Relaxed surfaces of NiGe2 (Fm-3m)

Miller indices refer to the conventional cell with roughly a = 5.7 Å. A slab's termination, or an adsorbate's site, needn't be the most stable one. Unless it was free, the lattice is the bulk crystal's, which may come from another functional.

A (111) slab (6 Ge and 3 Ni atoms), relaxed in r2SCAN:
9
Lattice="4.0177 0 0 -2.0088 3.4794 0 0 0 22.1811" pbc="T T F"
Ge 2.009 1.16 7.059
Ni 0 0 7.884
Ge 0 2.32 8.596
Ge 0 0 10.287
Ni 0 2.32 11.091
Ge 2.009 1.16 11.894
Ge 0 2.32 13.585
Ni 2.009 1.16 14.297
Ge 0 0 15.122

A (111) slab with N added as an adsorbate (18 Ge, 1 N and 9 Ni atoms), relaxed in r2SCAN with the first 15 atoms held:
28
Lattice="0 6.9588 0 -6.0265 3.4794 0 0 0 22.1811" pbc="T T F"
Ge -2.009 1.16 5.809
Ge -4.018 4.639 5.809
Ge 0 4.639 5.809
Ni 0 0 6.634
Ni -2.009 3.479 6.634
Ni -4.018 6.959 6.634
Ge -4.018 2.32 7.346
Ge 0 2.32 7.346
Ge -2.009 5.799 7.346
Ge 0 0 9.037
Ge -2.009 3.479 9.037
Ge -4.018 6.959 9.037
Ni -4.018 2.32 9.841
Ni 0 2.32 9.841
Ni -2.009 5.799 9.841
Ge -2.038 8.097 10.648
Ge -4.007 4.643 10.663
Ge -0.007 4.654 10.691
Ge -0.049 2.305 12.309
Ge -3.936 2.412 12.343
Ge -1.887 5.816 12.408
Ni -3.987 4.701 13.046
Ni -1.923 1.193 13.06
Ni -5.891 8.092 13.095
N -4.828 6.375 13.614
Ge -2.024 3.562 13.933
Ge -5.982 10.37 13.973
Ge -3.81 7.596 14.509

A (111) slab with N added as an adsorbate (18 Ge, 1 N and 9 Ni atoms), relaxed in r2SCAN with the first 15 atoms held:
28
Lattice="0 6.9588 0 -6.0265 3.4794 0 0 0 22.1811" pbc="T T F"
Ge -2.009 1.16 5.809
Ge -4.018 4.639 5.809
Ge 0 4.639 5.809
Ni 0 0 6.634
Ni -2.009 3.479 6.634
Ni -4.018 6.959 6.634
Ge -4.018 2.32 7.346
Ge 0 2.32 7.346
Ge -2.009 5.799 7.346
Ge 0 0 9.037
Ge -2.009 3.479 9.037
Ge -4.018 6.959 9.037
Ni -4.018 2.32 9.841
Ni 0 2.32 9.841
Ni -2.009 5.799 9.841
Ge -3.985 4.603 10.707
Ge -2.029 8.116 10.669
Ge -0.008 4.672 10.786
Ge -5.949 5.86 12.271
Ge -2.076 5.812 12.385
Ge -3.973 9.214 12.435
Ni -1.875 1.187 12.991
Ni -3.974 4.606 13.044
Ni -6.017 8.15 13.21
Ge -1.888 3.403 13.946
Ge -0.032 0.066 14.091
Ge -4.506 6.482 14.624
N -4.796 4.668 14.856

A (111) slab with N added as an adsorbate (18 Ge, 1 N and 9 Ni atoms), relaxed in r2SCAN with the first 15 atoms held:
28
Lattice="0 6.9588 0 -6.0265 3.4794 0 0 0 22.1811" pbc="T T F"
Ge -2.009 1.16 5.809
Ge -4.018 4.639 5.809
Ge 0 4.639 5.809
Ni 0 0 6.634
Ni -2.009 3.479 6.634
Ni -4.018 6.959 6.634
Ge -4.018 2.32 7.346
Ge 0 2.32 7.346
Ge -2.009 5.799 7.346
Ge 0 0 9.037
Ge -2.009 3.479 9.037
Ge -4.018 6.959 9.037
Ni -4.018 2.32 9.841
Ni 0 2.32 9.841
Ni -2.009 5.799 9.841
Ge -3.978 4.617 10.68
Ge -0.008 4.671 10.753
Ge -2.04 8.109 10.753
Ge -6.008 5.788 12.271
Ge -2.002 5.798 12.398
Ge -4.014 9.273 12.398
Ni -3.966 4.61 12.993
Ni -1.967 1.152 13.146
Ni -5.998 8.086 13.146
Ge -1.895 3.413 13.965
Ge -5.961 3.799 14.304
Ge -4.262 6.742 14.304
N -4.59 4.969 14.829

A (111) slab (18 Ge and 9 Ni atoms), relaxed in r2SCAN with the first 15 atoms held:
27
Lattice="0 6.9588 0 -6.0265 3.4794 0 0 0 22.1811" pbc="T T F"
Ge -2.009 1.16 5.809
Ge -4.018 4.639 5.809
Ge 0 4.639 5.809
Ni 0 0 6.634
Ni -2.009 3.479 6.634
Ni -4.018 6.959 6.634
Ge -4.018 2.32 7.346
Ge 0 2.32 7.346
Ge -2.009 5.799 7.346
Ge 0 0 9.037
Ge -2.009 3.479 9.037
Ge -4.018 6.959 9.037
Ni -4.018 2.32 9.841
Ni 0 2.32 9.841
Ni -2.009 5.799 9.841
Ge -2.009 1.163 10.679
Ge -4.018 4.643 10.677
Ge 0 4.642 10.678
Ge -4.016 2.33 12.341
Ge -6.025 5.809 12.343
Ge -2.007 5.809 12.344
Ni -2.01 1.169 13.068
Ni -4.017 4.649 13.063
Ni -6.025 8.129 13.067
Ge -0.003 0.009 13.895
Ge -2.011 3.487 13.896
Ge -4.023 6.968 13.89

A (111) slab with O added as an adsorbate (18 Ge, 9 Ni and 1 O atoms), relaxed in r2SCAN with the first 15 atoms held:
28
Lattice="0 6.9588 0 -6.0265 3.4794 0 0 0 22.1811" pbc="T T F"
Ge -2.009 1.16 5.809
Ge -4.018 4.639 5.809
Ge 0 4.639 5.809
Ni 0 0 6.634
Ni -2.009 3.479 6.634
Ni -4.018 6.959 6.634
Ge -4.018 2.32 7.346
Ge 0 2.32 7.346
Ge -2.009 5.799 7.346
Ge 0 0 9.037
Ge -2.009 3.479 9.037
Ge -4.018 6.959 9.037
Ni -4.018 2.32 9.841
Ni 0 2.32 9.841
Ni -2.009 5.799 9.841
Ge -1.998 1.157 10.694
Ge -4.018 4.643 10.722
Ge -0.011 4.636 10.694
Ge -0.014 2.272 12.332
Ge -4.018 2.398 12.293
Ge -1.995 5.751 12.332
Ni -4.018 4.604 13.139
Ni -5.989 8.072 13.086
Ni -2.046 8.072 13.086
Ge -1.949 3.412 13.952
Ge -0.06 6.891 13.952
Ge -4.018 7.14 14.11
O -4.018 5.553 14.82

A (111) slab with O added as an adsorbate (18 Ge, 9 Ni and 1 O atoms), relaxed in r2SCAN with the first 15 atoms held:
28
Lattice="0 6.9588 0 -6.0265 3.4794 0 0 0 22.1811" pbc="T T F"
Ge -2.009 1.16 5.809
Ge -4.018 4.639 5.809
Ge 0 4.639 5.809
Ni 0 0 6.634
Ni -2.009 3.479 6.634
Ni -4.018 6.959 6.634
Ge -4.018 2.32 7.346
Ge 0 2.32 7.346
Ge -2.009 5.799 7.346
Ge 0 0 9.037
Ge -2.009 3.479 9.037
Ge -4.018 6.959 9.037
Ni -4.018 2.32 9.841
Ni 0 2.32 9.841
Ni -2.009 5.799 9.841
Ge -3.988 4.609 10.68
Ge -2.029 8.113 10.688
Ge -0.009 4.68 10.765
Ge -5.985 5.85 12.253
Ge -2.052 5.821 12.387
Ge -3.989 9.227 12.415
Ni -1.888 1.193 13.036
Ni -3.998 4.605 12.988
Ni -6.008 8.132 13.183
Ge -1.908 3.424 13.916
Ge -0.016 0.13 14.092
Ge -4.321 6.639 14.323
O -4.788 4.819 14.836

A (111) slab with O added as an adsorbate (18 Ge, 9 Ni and 1 O atoms), relaxed in r2SCAN with the first 15 atoms held:
28
Lattice="0 6.9588 0 -6.0265 3.4794 0 0 0 22.1811" pbc="T T F"
Ge -2.009 1.16 5.809
Ge -4.018 4.639 5.809
Ge 0 4.639 5.809
Ni 0 0 6.634
Ni -2.009 3.479 6.634
Ni -4.018 6.959 6.634
Ge -4.018 2.32 7.346
Ge 0 2.32 7.346
Ge -2.009 5.799 7.346
Ge 0 0 9.037
Ge -2.009 3.479 9.037
Ge -4.018 6.959 9.037
Ni -4.018 2.32 9.841
Ni 0 2.32 9.841
Ni -2.009 5.799 9.841
Ge -4.018 4.639 10.543
Ge -2.009 1.16 10.773
Ge 0 4.639 10.773
Ge -0.037 2.341 12.368
Ge -1.972 5.82 12.368
Ge -4.018 9.236 12.368
Ni -4.018 4.639 12.76
Ni -2.009 1.16 13.195
Ni 0 4.639 13.195
Ge -5.857 3.577 14.086
Ge -2.178 3.577 14.086
Ge -4.018 6.763 14.086
O -4.018 4.639 14.699
